Relaxed structures from a DFT study of these cases:
- an O vacancy with added N near the interface of amorphous HfO2 on amorphous InGaZn4O7
- an O vacancy near the interface of amorphous HfO2 on amorphous InGaZn4O7

They can include metastable forms and reference structures, such as a clean host or a free molecule. Learned potentials proposed many of the starting structures, and made any amorphous part.

A periodic cell (Ga11Hf40In11NO156Zn44, charge +1, net moment 2 μB), relaxed in r2SCAN:
263
Lattice="11 0 0 0 11 0 0 0 26.5684" pbc="T T T"
O 4.387 8.607 0.142
O 10.94 7.11 0.555
O 2.948 6.468 0.665
In 1.468 2.511 0.854
O 6.769 8.967 0.922
O 9.713 9.491 0.878
Zn 7.336 7.108 1.12
Zn 0.147 10.783 1.061
O 6.173 5.548 1.316
Zn 5.899 1.792 1.438
O 1.282 4.472 1.487
Zn 2.859 8.362 1.454
O 1.866 9.965 1.453
O 5.168 10.978 1.526
In 7.987 10.51 1.59
O 10.855 1.568 2.029
Zn 4.425 6.012 1.973
Zn 3.322 0.056 2.152
Zn 10.166 7.926 2.182
O 7.797 1.442 2.312
O 2.625 1.856 2.48
Zn 5.534 9.144 2.513
O 5.4 3.245 2.585
O 8.903 4.128 2.674
Zn 6.929 4.368 2.693
Ga 9.297 2.363 2.773
O 8.423 7.257 2.788
O 4.236 7.801 2.876
Zn 1.472 5.179 3.227
O 3.452 5.421 3.615
O 7.046 9.959 3.584
Zn 0.983 1.845 3.718
In 3.734 3.215 3.738
O 0.115 6.515 3.655
O 10.257 9.181 3.911
O 3.994 10.582 4.008
In 9.052 5.71 4.12
Zn 5.791 0.246 4.378
O 1.72 3.526 4.448
Zn 8.207 8.681 4.437
O 9.957 1.886 4.515
O 7.098 4.889 4.619
Ga 3.62 7.054 4.598
O 2.191 8.363 4.571
Zn 10.136 10.949 4.711
Ga 0.404 7.966 4.768
O 5.032 2.066 5.033
O 1.274 0.305 5.092
Ga 2.74 10.039 5.168
Zn 6.369 3.37 5.46
O 8.281 7.206 5.674
O 5.048 7.388 5.714
Zn 1.05 4.692 5.917
O 10.054 4.969 5.869
Zn 9.564 3.074 6.1
Zn 6.536 6.156 6.083
O 8.901 10.418 6.11
O 2.376 6.106 6.253
O 6.011 10.855 6.386
Ga 1.19 1.357 6.64
O 0.098 7.954 6.579
O 7.77 2.436 6.734
Zn 5.373 8.994 6.732
Zn 4.68 1.314 6.769
Ga 7.689 0.519 6.936
O 0.456 2.995 6.929
O 5.369 4.519 6.867
O 3.291 9.502 6.888
In 9.476 6.582 7.324
O 2.86 1.146 7.407
Zn 3.723 5.313 7.429
Zn 10.189 9.578 7.355
Zn 2.002 7.688 7.531
O 0.14 0.284 7.719
O 7.645 5.541 7.981
O 6.359 8.359 8.344
In 6.606 3.667 8.401
O 5.244 2.039 8.502
Ga 2.665 10.474 8.47
Zn 0.646 3.898 8.709
O 10.71 5.597 8.739
O 7.712 0.288 8.752
O 2.614 4.157 8.845
O 3.52 6.921 8.805
O 9.407 8.406 8.751
O 1.497 9.08 8.875
Zn 3.327 2.374 9.193
Ga 0.248 0.942 9.444
Zn 4.641 8.386 9.429
Zn 5.761 0.561 9.612
In 6.739 6.484 9.601
O 4.207 10.277 9.598
O 2.05 0.796 9.842
O 10.67 2.612 9.806
In 7.712 9.365 9.797
O 5.358 4.914 10.027
In 10.941 8.951 10.293
Zn 8.283 1.369 10.427
O 7.382 3.133 10.4
In 3.3 5.534 10.378
O 10.122 10.896 10.4
Ga 10.285 5.931 10.467
O 8.433 6.138 10.88
O 6.05 8.035 10.854
O 4.075 2.117 11.041
O 6.91 0.01 11.097
O 0.52 7.137 11.113
Zn 5.587 3.363 11.338
In 3.337 0.019 11.523
O 8.937 8.886 11.5
Zn 8.415 4.282 11.631
O 10.418 4.563 11.721
Zn 10.756 2.637 11.762
O 2.299 4.629 12.007
O 1.615 9.818 11.961
O 3.73 6.921 12.07
Zn 2.057 7.961 12.172
O 9.082 1.604 12.309
Zn 9.426 10.634 12.254
Zn 2.727 2.714 12.368
Zn 8.32 7.397 12.542
Ga 5.183 7.994 12.566
O 4.721 9.798 12.624
Zn 6.424 10.807 12.948
O 1.018 1.859 12.961
Zn 0.546 5.458 13.066
O 5.165 4.021 13.151
Zn 3.552 5.224 13.431
O 6.558 7.049 13.408
O 3.671 1.007 13.485
O 8.187 4.118 13.559
Zn 1.052 10.877 13.674
O 6.544 1.637 13.808
O 1.427 7.091 13.801
Ga 8.283 2.288 13.883
O 9.565 6.658 13.875
O 10.228 9.963 13.88
Zn 6.499 5.114 13.955
O 7.175 9.598 14.291
O 2.932 3.282 14.367
Zn 10.751 8.11 14.351
O 10.934 4.276 14.64
Zn 4.12 10.307 14.604
Hf 4.805 2.274 14.673
O 4.536 8.21 14.706
O 2.223 9.708 14.868
Hf 1.122 2.689 14.981
O 9.349 1.542 15.193
Hf 9.273 5.258 15.344
N 3.23 5.628 15.325
Hf 2.609 7.784 15.394
Hf 8.768 10.324 15.381
O 1.027 0.819 15.55
Hf 6.532 7.86 15.523
O 7.254 5.902 15.615
O 4.777 0.699 16.005
O 5.045 3.776 16.071
O 8.491 8.344 16.106
O 8.176 3.752 16.217
O 0.673 7.928 16.155
O 7.546 0.459 16.539
O 10.274 9.988 16.627
O 1.811 3.282 16.807
Hf 1.32 10.281 16.886
O 5.307 6.552 16.976
O 5.884 9.09 17.017
O 9.815 6.021 17.118
Hf 8.727 2.068 17.231
O 2.912 8.784 17.183
Hf 3.363 4.571 17.27
Hf 6.595 4.705 17.378
Hf 10.127 8.016 17.486
Hf 5.849 0.074 17.672
O 1.936 0.707 18.082
O 10.234 3.511 18.06
Hf 4.469 7.92 18.196
O 10.153 1.021 18.293
O 7.227 2.856 18.324
O 2.943 6.232 18.321
Hf 0.878 2.298 18.535
O 4.899 4.258 18.555
O 7.668 5.799 18.716
O 0.359 9.377 18.65
O 8.757 8.655 18.914
O 7.487 0.286 19.005
O 4.723 9.88 18.962
O 5.077 1.487 19.214
O 2.326 3.804 19.197
Hf 9.552 5.11 19.189
O 0.253 6.822 19.3
Hf 9.348 10.596 19.58
O 5.626 7.414 19.831
Hf 4.182 3.213 20.149
Hf 1.804 5.667 20.123
Hf 7.2 1.983 20.326
Hf 7.653 7.701 20.312
O 8.642 3.629 20.374
Hf 1.067 8.779 20.398
O 0.625 1.997 20.529
O 2.732 7.555 20.629
O 2.384 10.314 20.572
Hf 4.346 10.96 20.562
O 10.938 4.664 20.735
O 8.975 1.118 20.847
O 8.957 6.393 20.938
O 5.897 3.406 21.128
O 10.866 10.343 21.06
O 3.329 1.656 21.212
O 3.546 4.978 21.208
O 8.341 9.511 21.279
O 6.152 0.512 21.432
Hf 9.996 2.74 21.586
Hf 4.681 7.366 21.681
Hf 1.57 0.712 21.867
O 4.693 9.434 21.894
O 10.944 7.975 22.063
O 6.695 7.986 22.17
O 1.386 5.926 22.322
Hf 10.19 5.901 22.495
O 5.739 5.874 22.637
O 7.856 2.535 22.67
Hf 6.571 10.041 22.735
Hf 9.879 9.86 22.862
O 10.823 1.148 22.954
O 1.716 3.233 22.956
Hf 6.539 4.064 22.994
O 1.615 9.716 23.014
O 10.288 3.945 23.211
Hf 2.933 4.66 23.165
O 3.558 7.273 23.368
O 8.262 5.482 23.453
Hf 1.528 7.7 23.472
O 4.612 3.474 23.635
O 8.272 10.88 23.558
O 2.349 0.982 23.803
O 8.829 8.256 23.781
Hf 7.094 7.075 24.107
O 5.719 0.583 24.231
Hf 0.529 2.458 24.503
O 10.941 6.716 24.479
O 6.041 8.883 24.514
Hf 7.752 1.497 24.665
O 10.765 9.674 24.751
Hf 4.056 1.877 24.864
Zn 9.133 4.133 24.917
O 2.438 5.676 24.866
O 7.177 3.567 24.983
Hf 1.833 10.421 25.029
O 9.537 2.087 25.116
O 5.585 6.098 25.251
O 2.135 8.4 25.291
Hf 3.901 7.153 25.483
O 2.392 2.914 25.588
O 10.978 4.1 25.748
Hf 9.838 8.095 25.654
O 3.659 0.021 25.776
O 8.173 7.003 25.917
O 0.809 0.881 26.061
Hf 5.553 10.175 26.077
O 7.285 0.377 26.318
Zn 5.901 4.393 26.279
O 5.107 2.593 26.384
Hf 1.083 5.637 26.421

A periodic cell (Ga11Hf40In11NO156Zn44, charge +3), relaxed in r2SCAN:
263
Lattice="11 0 0 0 11 0 0 0 26.5684" pbc="T T T"
O 4.418 8.557 0.112
O 2.921 6.423 0.645
O 10.931 7.116 0.613
In 1.486 2.592 0.746
O 9.699 9.51 0.936
O 6.753 8.965 0.958
Zn 0.101 10.838 1.049
Zn 7.302 7.105 1.146
O 1.867 9.974 1.188
O 6.143 5.539 1.321
Zn 5.866 1.784 1.425
O 1.244 4.494 1.435
Zn 2.842 8.351 1.386
O 5.159 10.965 1.52
In 7.956 10.516 1.62
Zn 3.287 0.067 2.03
O 10.828 1.61 1.976
Zn 4.39 5.985 1.965
Zn 10.122 7.93 2.216
O 7.756 1.453 2.311
O 2.596 1.868 2.38
Zn 5.489 9.153 2.521
O 5.381 3.229 2.596
Ga 9.266 2.373 2.737
O 8.869 4.138 2.662
Zn 6.902 4.357 2.691
O 8.379 7.257 2.818
O 4.187 7.797 2.835
Zn 1.428 5.165 3.19
Zn 0.951 1.841 3.635
O 3.406 5.408 3.599
O 6.995 9.96 3.611
In 3.688 3.193 3.701
O 0.069 6.474 3.68
O 10.219 9.157 3.934
O 3.924 10.579 3.925
In 9.01 5.695 4.124
Zn 5.713 0.244 4.359
O 1.679 3.496 4.417
Zn 8.149 8.661 4.435
O 9.908 1.876 4.481
Ga 3.576 7.059 4.538
O 2.136 8.345 4.52
O 7.057 4.88 4.623
Zn 10.085 10.947 4.665
Ga 0.363 7.929 4.778
O 1.23 0.305 5.019
O 4.974 2.051 5.027
Ga 2.684 10.031 5.094
Zn 6.316 3.354 5.428
O 8.219 7.197 5.697
O 4.97 7.356 5.714
Zn 0.975 4.658 5.877
O 9.983 4.942 5.883
Zn 9.492 3.043 6.058
Zn 6.487 6.148 6.069
O 8.859 10.438 6.089
O 2.282 6.077 6.232
O 5.936 10.834 6.393
Ga 1.157 1.343 6.567
O 0.055 7.933 6.59
O 7.697 2.425 6.731
Zn 5.316 8.968 6.719
Zn 4.643 1.327 6.773
O 3.206 9.476 6.823
Ga 7.622 0.509 6.902
O 0.379 2.946 6.902
O 5.337 4.496 6.869
Zn 3.695 5.326 7.298
In 9.41 6.548 7.33
Zn 10.11 9.554 7.295
O 2.819 1.138 7.358
Zn 1.949 7.675 7.489
O 0.214 0.181 7.683
O 7.581 5.534 8.05
In 6.571 3.658 8.399
O 6.305 8.323 8.359
Ga 2.58 10.459 8.365
O 5.174 2.045 8.547
O 7.669 0.274 8.72
Zn 0.557 3.857 8.663
O 10.665 5.576 8.738
O 3.509 6.902 8.718
O 9.35 8.393 8.722
O 2.533 4.092 8.825
O 1.535 9.021 8.933
Zn 3.284 2.341 9.19
Ga 0.188 0.919 9.377
Zn 4.583 8.372 9.413
O 4.151 10.268 9.518
Zn 5.74 0.52 9.566
In 6.657 6.481 9.666
O 1.999 0.82 9.785
O 10.567 2.568 9.77
In 7.676 9.35 9.781
O 5.279 4.904 10.129
In 3.204 5.526 10.232
In 10.878 8.904 10.218
O 10.09 10.855 10.345
Zn 8.276 1.367 10.365
O 7.331 3.116 10.412
Ga 10.246 5.896 10.464
O 8.392 6.115 10.901
O 5.999 8.14 10.895
O 6.897 0.004 11.059
O 0.476 7.114 11.103
O 4.051 1.979 11.188
Zn 5.569 3.303 11.386
In 3.212 10.938 11.351
O 8.922 8.856 11.489
Zn 8.409 4.249 11.611
Zn 10.744 2.598 11.733
O 10.432 4.532 11.711
O 3.725 7.087 11.937
O 2.34 4.665 11.985
O 1.552 9.834 11.985
Zn 1.977 7.965 12.12
Zn 9.42 10.61 12.208
O 9.071 1.58 12.257
Zn 2.663 2.772 12.282
Zn 8.31 7.368 12.537
Ga 5.146 8.171 12.615
O 4.595 10.076 12.736
O 1.039 1.835 12.916
Zn 6.436 10.873 12.894
Zn 3.838 5.444 12.998
Zn 0.54 5.469 13.069
O 5.228 4.083 13.216
O 6.529 7.09 13.4
O 8.236 4.115 13.555
O 6.52 1.683 13.728
Zn 0.969 10.936 13.688
Ga 8.29 2.283 13.816
O 1.445 7.125 13.796
O 9.577 6.603 13.869
O 10.198 9.985 13.872
Zn 6.615 5.169 13.991
O 3.18 2.421 14.202
Zn 10.671 8.117 14.285
O 7.095 9.644 14.27
O 0.075 4.262 14.641
O 4.503 8.236 14.586
Zn 4.297 10.283 14.789
Hf 5.017 2.443 14.864
O 3.297 5.175 14.873
O 2.298 10.044 14.921
Hf 1.332 2.703 15.024
O 9.244 1.5 15.145
Hf 2.501 8.059 15.332
Hf 9.373 5.2 15.376
Hf 8.71 10.395 15.354
Hf 6.548 7.865 15.491
O 0.804 0.979 15.648
O 7.329 5.937 15.668
N 3.131 5.962 15.82
O 4.849 0.73 15.961
O 0.605 8.135 16.068
O 8.468 8.382 16.058
O 5.184 3.805 16.241
O 8.205 3.752 16.217
O 7.521 0.495 16.566
O 10.153 10.095 16.677
O 2.055 3.376 16.752
O 5.21 6.511 16.916
O 5.846 9.098 16.939
Hf 1.229 10.418 16.947
O 9.906 6.086 17.09
Hf 8.804 2.067 17.237
O 2.877 8.8 17.193
Hf 10.047 8.104 17.439
Hf 3.532 4.638 17.527
Hf 6.733 4.704 17.493
Hf 5.894 0.111 17.746
O 10.314 3.542 17.88
O 1.995 0.799 18.059
Hf 4.48 7.942 18.184
O 10.224 1.067 18.333
O 7.362 2.892 18.387
Hf 0.937 2.396 18.569
O 3.084 6.297 18.621
O 0.346 9.376 18.631
O 5.096 4.319 18.735
O 7.795 5.876 18.769
O 8.761 8.654 18.93
O 7.553 0.322 19.037
O 4.78 9.865 18.955
O 5.086 1.475 19.196
O 2.535 3.765 19.185
Hf 9.734 5.117 19.205
O 0.326 6.791 19.427
Hf 9.409 10.613 19.616
O 5.652 7.421 19.823
Hf 4.271 3.147 20.261
O 0.252 4.317 20.343
Hf 1.873 5.595 20.27
Hf 7.717 7.608 20.314
Hf 7.342 2.011 20.437
O 8.833 3.638 20.392
Hf 1.067 8.697 20.399
O 0.766 1.794 20.465
O 2.443 10.226 20.595
Hf 4.394 10.915 20.588
O 9.112 1.148 20.89
O 9.081 6.338 21.001
O 2.659 7.495 20.994
O 10.918 10.265 21.063
O 5.998 3.426 21.156
O 3.431 1.585 21.315
O 8.401 9.491 21.297
O 6.227 0.485 21.402
O 3.481 4.788 21.398
Hf 10.269 2.774 21.54
Hf 4.736 7.33 21.715
Hf 1.632 0.62 21.923
O 4.782 9.403 21.882
O 0.019 7.95 22.107
O 6.775 7.933 22.171
O 1.264 5.75 22.392
O 5.781 5.849 22.627
O 7.748 2.454 22.706
O 1.438 2.969 22.733
Hf 6.673 9.988 22.668
Hf 10.029 6.099 22.803
Hf 9.989 9.819 22.89
O 10.815 1.006 22.959
Hf 6.489 4.025 23.084
O 10.2 4.042 23.119
O 1.583 9.675 23.099
Hf 2.7 4.35 23.275
Hf 1.689 7.608 23.405
O 3.727 7.413 23.456
O 4.55 3.401 23.599
O 8.189 5.419 23.626
O 8.323 10.75 23.619
O 9 8.004 23.705
O 2.366 0.902 23.869
O 5.736 0.589 24.225
Hf 7.076 7.067 24.155
Hf 0.462 2.321 24.498
O 6.172 8.911 24.505
Hf 7.74 1.424 24.626
O 0.03 6.73 24.599
Hf 4.087 1.783 24.841
O 2.437 5.705 24.776
Zn 9.115 4.043 24.926
O 10.726 9.725 24.855
O 9.528 2.05 25.118
O 7.128 3.454 25.051
Hf 1.847 10.331 25.13
O 2.371 3.038 25.297
O 5.618 6.031 25.254
O 2.125 8.313 25.297
Hf 3.93 7.082 25.496
O 10.994 4.077 25.691
Hf 9.868 8.11 25.722
O 3.698 10.971 25.796
O 8.158 7.103 25.955
O 0.864 0.938 26.078
Hf 5.589 10.137 26.078
O 7.273 0.37 26.33
Zn 5.871 4.331 26.323
O 4.951 2.594 26.431
Hf 1.062 5.68 26.356

A periodic cell (Ga11Hf40In11NO156Zn44, charge +1), relaxed in r2SCAN:
263
Lattice="11 0 0 0 11 0 0 0 26.5684" pbc="T T T"
O 4.388 8.576 0.083
O 2.917 6.435 0.639
O 10.912 7.107 0.581
In 1.477 2.537 0.814
O 6.735 8.977 0.941
O 9.694 9.501 0.908
Zn 7.305 7.123 1.136
Zn 0.114 10.805 1.076
O 6.156 5.55 1.329
Zn 5.877 1.794 1.425
O 1.222 4.478 1.449
Zn 2.848 8.358 1.395
O 1.857 9.971 1.352
O 5.151 10.978 1.513
In 7.956 10.52 1.596
O 10.844 1.589 2.019
Zn 4.399 6.013 1.957
Zn 3.3 0.064 2.101
Zn 10.138 7.927 2.203
O 7.782 1.451 2.317
O 2.614 1.868 2.446
Zn 5.502 9.169 2.531
O 5.403 3.233 2.606
O 8.884 4.136 2.692
Zn 6.913 4.374 2.712
Ga 9.283 2.371 2.775
O 8.394 7.263 2.808
O 4.204 7.809 2.843
Zn 1.449 5.176 3.19
O 3.428 5.426 3.602
O 7.021 9.968 3.602
Zn 0.971 1.851 3.692
In 3.722 3.214 3.733
O 0.097 6.505 3.666
O 10.245 9.177 3.922
O 3.977 10.588 3.969
In 9.029 5.716 4.139
Zn 5.766 0.26 4.391
O 1.706 3.528 4.43
O 9.945 1.888 4.517
Zn 8.182 8.688 4.456
O 7.076 4.897 4.641
Ga 3.615 7.064 4.574
O 2.177 8.36 4.56
Zn 10.121 10.952 4.707
Ga 0.392 7.958 4.774
O 1.262 0.306 5.063
O 5.017 2.075 5.05
Ga 2.733 10.043 5.137
Zn 6.362 3.373 5.483
O 8.263 7.211 5.697
O 5.041 7.39 5.699
Zn 1.027 4.7 5.899
O 10.031 4.969 5.882
Zn 9.552 3.073 6.107
Zn 6.523 6.159 6.114
O 8.883 10.418 6.105
O 2.36 6.097 6.266
O 5.995 10.858 6.403
Ga 1.184 1.369 6.606
O 0.088 7.948 6.583
Zn 5.375 8.984 6.744
Zn 4.694 1.341 6.798
O 7.756 2.439 6.754
O 3.301 9.489 6.846
Ga 7.68 0.52 6.941
O 0.461 3.006 6.923
O 5.364 4.511 6.902
O 2.858 1.135 7.349
In 9.458 6.58 7.35
Zn 10.187 9.585 7.34
Zn 3.709 5.306 7.426
Zn 1.994 7.685 7.524
O 0.119 0.31 7.691
O 7.619 5.566 8.034
O 6.362 8.346 8.377
Ga 2.671 10.483 8.388
In 6.596 3.688 8.45
O 5.216 2.051 8.563
Zn 0.668 3.899 8.704
O 10.694 5.57 8.74
O 9.402 8.422 8.742
O 7.693 0.293 8.756
O 3.534 6.925 8.798
O 1.499 9.115 8.832
O 2.64 4.144 8.884
Zn 3.344 2.371 9.246
Ga 0.229 0.969 9.416
Zn 4.652 8.381 9.446
Zn 5.779 0.556 9.642
O 4.199 10.275 9.555
In 6.756 6.509 9.693
O 2.053 0.842 9.772
O 10.684 2.638 9.827
In 7.734 9.373 9.817
O 5.394 4.909 10.11
In 10.944 8.961 10.264
Zn 8.319 1.369 10.433
O 7.395 3.12 10.425
In 3.34 5.566 10.382
O 10.101 10.908 10.36
Ga 10.362 5.915 10.491
O 8.493 6.133 10.902
O 6.043 8.134 10.918
O 0.621 7.144 10.988
O 6.946 10.998 11.113
O 4.135 1.964 11.187
Zn 5.643 3.335 11.441
In 3.242 10.965 11.391
O 8.992 8.865 11.51
Zn 8.495 4.27 11.62
Zn 10.819 2.65 11.804
O 10.527 4.592 11.785
O 1.556 9.845 11.888
O 2.449 4.657 12.031
O 3.785 7.019 12.041
Zn 2.089 8.005 12.073
Zn 9.463 10.641 12.247
O 9.146 1.62 12.3
Zn 2.765 2.789 12.32
Zn 8.402 7.365 12.576
Ga 5.184 8.127 12.663
O 4.613 10.047 12.761
O 1.138 1.778 12.875
Zn 6.457 10.849 12.962
O 5.177 4.046 13.224
Zn 0.624 5.485 13.2
Zn 3.687 5.383 13.434
O 6.612 7.094 13.409
O 8.133 4.126 13.508
O 6.593 1.669 13.733
O 1.409 7.322 13.703
Zn 1.015 10.893 13.726
Ga 8.379 2.318 13.877
Zn 6.533 5.177 13.948
O 9.669 6.556 13.89
O 10.211 9.969 13.885
O 3.215 2.384 14.212
Zn 10.722 8.13 14.349
O 7.145 9.604 14.3
O 10.556 3.723 14.61
O 4.549 8.178 14.621
Hf 5.049 2.389 14.831
O 1.677 4.898 14.82
Zn 4.196 10.184 14.837
O 2.254 9.83 14.877
Hf 1.284 2.731 14.964
O 9.193 1.384 15.207
N 2.947 5.57 15.24
Hf 9.311 5.121 15.336
Hf 2.564 7.708 15.354
Hf 8.746 10.309 15.405
Hf 6.569 7.82 15.537
O 0.909 0.919 15.618
O 7.304 5.875 15.639
O 4.862 0.663 15.946
O 5.164 3.809 16.148
O 0.682 7.895 16.136
O 8.483 8.294 16.119
O 8.104 3.673 16.187
O 10.278 9.932 16.615
O 7.553 0.375 16.66
O 2.045 3.2 16.786
Hf 1.325 10.288 16.846
O 5.274 6.536 16.925
O 5.867 9.082 16.984
O 9.85 5.959 17.09
O 2.961 8.795 17.105
Hf 8.758 2.042 17.24
Hf 3.434 4.669 17.225
Hf 6.668 4.719 17.444
Hf 10.151 7.976 17.488
Hf 5.864 0.063 17.726
O 10.27 3.458 17.953
O 1.998 0.662 18.066
Hf 4.47 7.922 18.161
O 10.187 0.974 18.287
O 7.315 2.899 18.397
O 2.963 6.283 18.355
Hf 0.962 2.28 18.46
O 4.963 4.331 18.57
O 0.452 9.307 18.604
O 7.742 5.883 18.763
O 8.802 8.661 18.938
O 4.753 9.852 18.983
O 7.487 0.324 19.1
O 2.424 3.805 19.116
O 5.045 1.481 19.167
Hf 9.675 5.084 19.158
O 0.219 6.773 19.27
Hf 9.35 10.631 19.606
O 5.626 7.387 19.813
Hf 4.209 3.198 20.101
Hf 1.825 5.629 20.094
Hf 7.687 7.608 20.256
O 0.747 1.882 20.438
Hf 7.287 2.034 20.43
O 8.752 3.662 20.419
O 0.158 4.447 20.437
Hf 1.091 8.779 20.384
O 2.422 10.29 20.616
Hf 4.372 10.965 20.571
O 2.705 7.526 20.726
O 9.076 1.185 20.88
O 9.034 6.367 20.977
O 10.89 10.323 21.039
O 5.906 3.458 21.108
O 3.387 1.654 21.25
O 3.463 4.884 21.259
O 8.361 9.519 21.309
O 6.173 0.513 21.43
Hf 10.232 2.818 21.5
Hf 4.688 7.36 21.667
Hf 1.612 0.705 21.893
O 4.74 9.419 21.875
O 6.737 7.937 22.134
O 10.986 7.996 22.074
O 1.276 5.862 22.331
O 5.702 5.878 22.642
Hf 6.637 9.988 22.648
O 7.662 2.463 22.694
Hf 10.011 6.102 22.728
O 1.497 3.072 22.798
Hf 9.931 9.85 22.842
O 10.812 1.088 22.939
Hf 6.424 4.043 23.038
O 10.194 4.059 23.111
Hf 2.727 4.508 23.134
O 1.592 9.713 23.067
O 3.604 7.366 23.391
Hf 1.585 7.666 23.439
O 4.496 3.452 23.614
O 8.151 5.435 23.557
O 8.279 10.777 23.613
O 8.96 8.019 23.675
O 2.345 0.96 23.848
Hf 7.044 7.077 24.116
O 5.683 0.615 24.263
Hf 0.451 2.383 24.511
O 6.126 8.921 24.482
Hf 7.694 1.454 24.612
O 10.992 6.73 24.569
O 2.409 5.673 24.791
O 10.707 9.698 24.787
Hf 4.037 1.849 24.874
Zn 9.071 4.071 24.878
O 7.097 3.499 25.019
O 9.493 2.075 25.078
Hf 1.814 10.384 25.073
O 5.581 6.074 25.258
O 2.095 8.361 25.304
O 2.321 2.972 25.481
Hf 3.88 7.102 25.465
O 10.928 4.104 25.686
Hf 9.841 8.106 25.689
O 3.64 0.006 25.806
O 8.132 7.099 25.926
O 0.789 0.899 26.069
Hf 5.547 10.169 26.063
O 7.25 0.392 26.328
Zn 5.869 4.371 26.313
O 4.972 2.626 26.441
Hf 1.041 5.643 26.364
